Relaxed surfaces of TcIn26SeP26 (F-43m)

Miller indices refer to the conventional cell with roughly a = 17.7 Å. A slab's termination, or an adsorbate's site, needn't be the most stable one. Unless it was free, the lattice is the bulk crystal's, which may come from another functional.

A (110) slab (52 In, 52 P, 2 Se and 2 Tc atoms, net moment 1 μB), relaxed in r2SCAN+rVV10:
108
Lattice="12.4695 0 0 0 17.6346 0 0 0 25.1011" pbc="T T F"
P 2.113 4.408 7.127
P 6.235 4.357 7.116
P 10.357 4.408 7.127
P 2.132 10.131 7.108
P 10.337 10.131 7.108
P 2.069 16.11 7.112
P 6.235 16.091 7.09
P 10.401 16.11 7.112
P 6.235 10.057 7.392
In 0 11.217 7.698
In 0 5.578 7.799
In 4.163 11.416 7.824
In 8.307 11.416 7.824
In 4.173 17.347 7.775
In 8.297 17.347 7.775
In 0 17.362 7.82
In 4.2 5.644 7.853
In 8.27 5.644 7.853
In 6.235 3.05 9.299
In 2.083 3.069 9.299
In 10.387 3.069 9.299
In 2.155 8.848 9.343
In 10.314 8.848 9.343
In 6.235 14.798 9.312
In 2.181 14.887 9.335
In 10.288 14.887 9.335
Tc 6.235 8.965 9.396
Se 0 13.275 9.442
P 0 1.6 9.493
P 4.153 1.578 9.46
P 8.317 1.578 9.46
P 0 7.46 9.473
P 4.391 7.59 9.481
P 8.078 7.59 9.481
P 4.161 13.316 9.485
P 8.309 13.316 9.485
P 6.235 10.278 11.292
P 6.235 4.493 11.448
P 2.078 4.498 11.45
P 10.391 4.498 11.45
In 4.161 5.989 11.503
In 8.309 5.989 11.503
P 2.108 10.353 11.453
P 10.362 10.353 11.453
P 2.055 16.246 11.495
P 6.235 16.247 11.452
P 10.414 16.246 11.495
In 0 0.137 11.619
In 4.147 0.087 11.559
In 8.323 0.087 11.559
In 0 5.974 11.563
In 4.196 11.833 11.588
In 8.273 11.833 11.588
In 0 11.729 11.705
In 6.235 2.911 13.396
In 2.039 3.015 13.513
In 10.431 3.015 13.513
In 2.088 8.904 13.542
In 10.381 8.904 13.542
In 6.235 8.954 13.482
In 6.235 14.792 13.538
P 4.127 1.536 13.648
P 8.342 1.536 13.648
P 0 7.43 13.649
P 4.18 7.428 13.606
P 8.29 7.428 13.606
In 2.074 14.806 13.598
In 10.395 14.806 13.598
P 0 13.311 13.654
P 4.157 13.315 13.651
P 8.313 13.315 13.651
P 0 1.461 13.809
P 2.074 4.499 15.616
P 10.395 4.499 15.616
P 2.082 10.395 15.641
P 6.235 10.417 15.608
P 10.387 10.395 15.641
P 6.235 16.277 15.628
P 1.844 16.407 15.62
P 10.626 16.407 15.62
Tc 0 0.147 15.705
Se 6.235 4.457 15.659
In 4.08 0.031 15.758
In 8.39 0.031 15.758
In 0 5.981 15.789
In 4.054 6.069 15.766
In 8.416 6.069 15.766
In 0 11.867 15.802
In 4.152 11.886 15.802
In 8.317 11.886 15.802
In 2.035 14.461 17.248
In 10.435 14.461 17.248
In 2.072 2.598 17.277
In 10.398 2.598 17.277
In 2.062 8.53 17.326
In 6.235 8.545 17.282
In 10.407 8.53 17.326
In 6.235 14.395 17.302
In 6.235 2.4 17.403
P 0 1.24 17.709
P 4.103 1.314 17.993
P 8.367 1.314 17.993
P 0 7.274 18.011
P 4.166 7.293 17.989
P 8.303 7.293 17.989
P 0 13.174 17.985
P 4.122 13.225 17.974
P 8.348 13.225 17.974

A (111) slab (26 In, 26 P, 1 Se and 1 Tc atoms, net moment 0.8 μB), relaxed in r2SCAN+rVV10 with the first 18 atoms held:
54
Lattice="12.4695 0 0 -6.2348 10.7989 0 0 0 22.1371" pbc="T T F"
In 6.235 1.044 10.622
In 4.022 4.877 10.622
In 8.448 4.877 10.622
In 2.025 1.169 10.692
In 10.444 1.169 10.692
In 0 4.798 10.677
In -2.079 8.4 10.677
In 2.079 8.4 10.677
In 6.235 8.461 10.692
P 4.131 -0.001 11.541
P 8.339 -0.001 11.541
P -2.065 3.578 11.541
P 2.065 3.578 11.541
Se 6.235 3.6 11.525
P -4.169 7.222 11.541
P 0 7.199 11.529
P 4.169 7.222 11.541
P 0 0 11.765
In 4.239 2.448 6.506
In 8.23 2.448 6.506
In 6.235 5.904 6.506
In -2.24 5.906 7.738
In 2.24 5.906 7.738
In 0 9.786 7.738
In 0 2.266 7.822
In -4.272 9.666 7.822
In 4.272 9.666 7.822
P 0 4.791 7.99
P -2.086 8.404 7.99
P 2.086 8.404 7.99
P 2.259 1.304 8.083
P 10.21 1.304 8.083
P 6.235 1.391 8.059
P 4.322 4.704 8.059
P 8.147 4.704 8.059
P 6.235 8.19 8.083
Tc 0 0 14.093
In 4.292 0.139 14.169
In 8.177 0.139 14.169
In 2.267 3.647 14.169
In 10.203 3.647 14.169
In 4.209 7.012 14.169
In 8.26 7.012 14.169
In 0 7.199 14.173
P 0 2.158 14.483
In 6.235 3.6 14.482
P -4.366 9.72 14.483
P 4.366 9.72 14.483
P -2.057 6.012 15.036
P 2.057 6.012 15.036
P 0 9.574 15.036
P 4.138 2.389 15.223
P 8.332 2.389 15.223
P 6.235 6.021 15.223

A (311) slab (52 In, 52 P, 2 Se and 2 Tc atoms, net moment 1.2 μB), relaxed in r2SCAN+rVV10 with the first 36 atoms held:
108
Lattice="12.4695 0 0 -6.2348 20.6783 0 0 0 23.793" pbc="T T F"
P -1.882 6.952 10.659
P 1.882 6.952 10.659
Se 0 0 10.784
P 6.235 6.894 10.781
P -4.154 13.786 10.782
P 0 13.784 10.787
P 4.154 13.786 10.782
P -2.065 20.667 10.808
P 2.065 20.667 10.808
In 2.084 4.449 11.219
In 6.235 4.391 11.235
In 10.386 4.449 11.219
In 0 11.254 11.169
In 4.156 11.278 11.227
In 8.314 11.278 11.227
In 6.235 18.009 11.256
In -2.025 18.153 11.255
In 2.025 18.153 11.255
P 0 3.783 12.538
P -2.066 10.633 12.537
P 2.066 10.633 12.537
P 4.154 3.758 12.555
P 8.315 3.758 12.555
P 6.235 10.649 12.557
P -4.131 17.552 12.57
P 4.131 17.552 12.57
P 0 17.664 12.766
In -2.084 8.112 12.946
In 2.084 8.112 12.946
In 4.21 1.244 13.032
In 8.26 1.244 13.032
In 6.235 8.137 13.001
In -4.156 15.04 13
In 4.156 15.04 13
In 0 15.1 12.982
In 0 1.335 13.143
P 6.235 13.354 6.962
P 0 20.266 6.958
P 5.12 6.368 7.141
P 7.35 6.368 7.141
P -1.12 13.15 7.192
P 1.12 13.15 7.192
P -5.116 20.105 7.172
P 5.116 20.105 7.172
P 0 6.67 7.402
In 6.235 11.151 7.934
In 0 18.083 7.95
In 4.315 4.196 8.086
In 8.154 4.196 8.086
In -1.993 11 8.128
In 1.993 11 8.128
In 0 4.295 8.182
In -4.24 17.955 8.165
In 4.24 17.955 8.165
P 2.149 3.164 8.918
P 10.32 3.164 8.918
P 4.161 10.015 8.93
P 8.308 10.015 8.93
P -2.063 16.908 8.958
P 2.063 16.908 8.958
P 6.235 2.959 9.087
P 0 9.733 9.059
P 6.235 16.725 9.055
In 6.235 0.411 9.304
In 2.175 0.578 9.275
In 10.294 0.578 9.275
In 6.235 14.173 9.319
In 4.16 7.438 9.387
In 8.309 7.438 9.387
Tc 0 7.484 9.421
In -2.04 14.319 9.379
In 2.04 14.319 9.379
P 0 7.427 14.27
P 4.121 7.509 14.276
P 8.348 7.509 14.276
P 6.235 14.392 14.291
P 6.235 0.376 14.37
P 2.127 0.732 14.422
P 10.342 0.732 14.422
P -2.069 14.427 14.355
P 2.069 14.427 14.355
In -2.144 11.865 14.791
In 2.144 11.865 14.791
Tc 0 18.772 14.796
In -4.134 18.908 14.782
In 4.134 18.908 14.782
In 0 4.882 14.913
In 4.13 5.025 14.87
In 8.339 5.025 14.87
In 6.235 11.901 14.908
P -1.821 18.176 15.883
P 1.821 18.176 15.883
In 4.811 9.126 16.101
In 7.658 9.126 16.101
In 6.235 16.134 16.11
P 6.235 4.671 16.228
Se 0 11.306 16.173
In 3.175 2.24 16.336
In 6.235 2.168 16.284
In 9.294 2.24 16.336
P 2.11 4.532 16.334
P 10.36 4.532 16.334
P 4.119 11.5 16.328
P 8.35 11.5 16.328
In -3.098 15.812 16.288
In 3.098 15.812 16.288
P 6.235 18.577 16.272
In 0 8.48 16.789
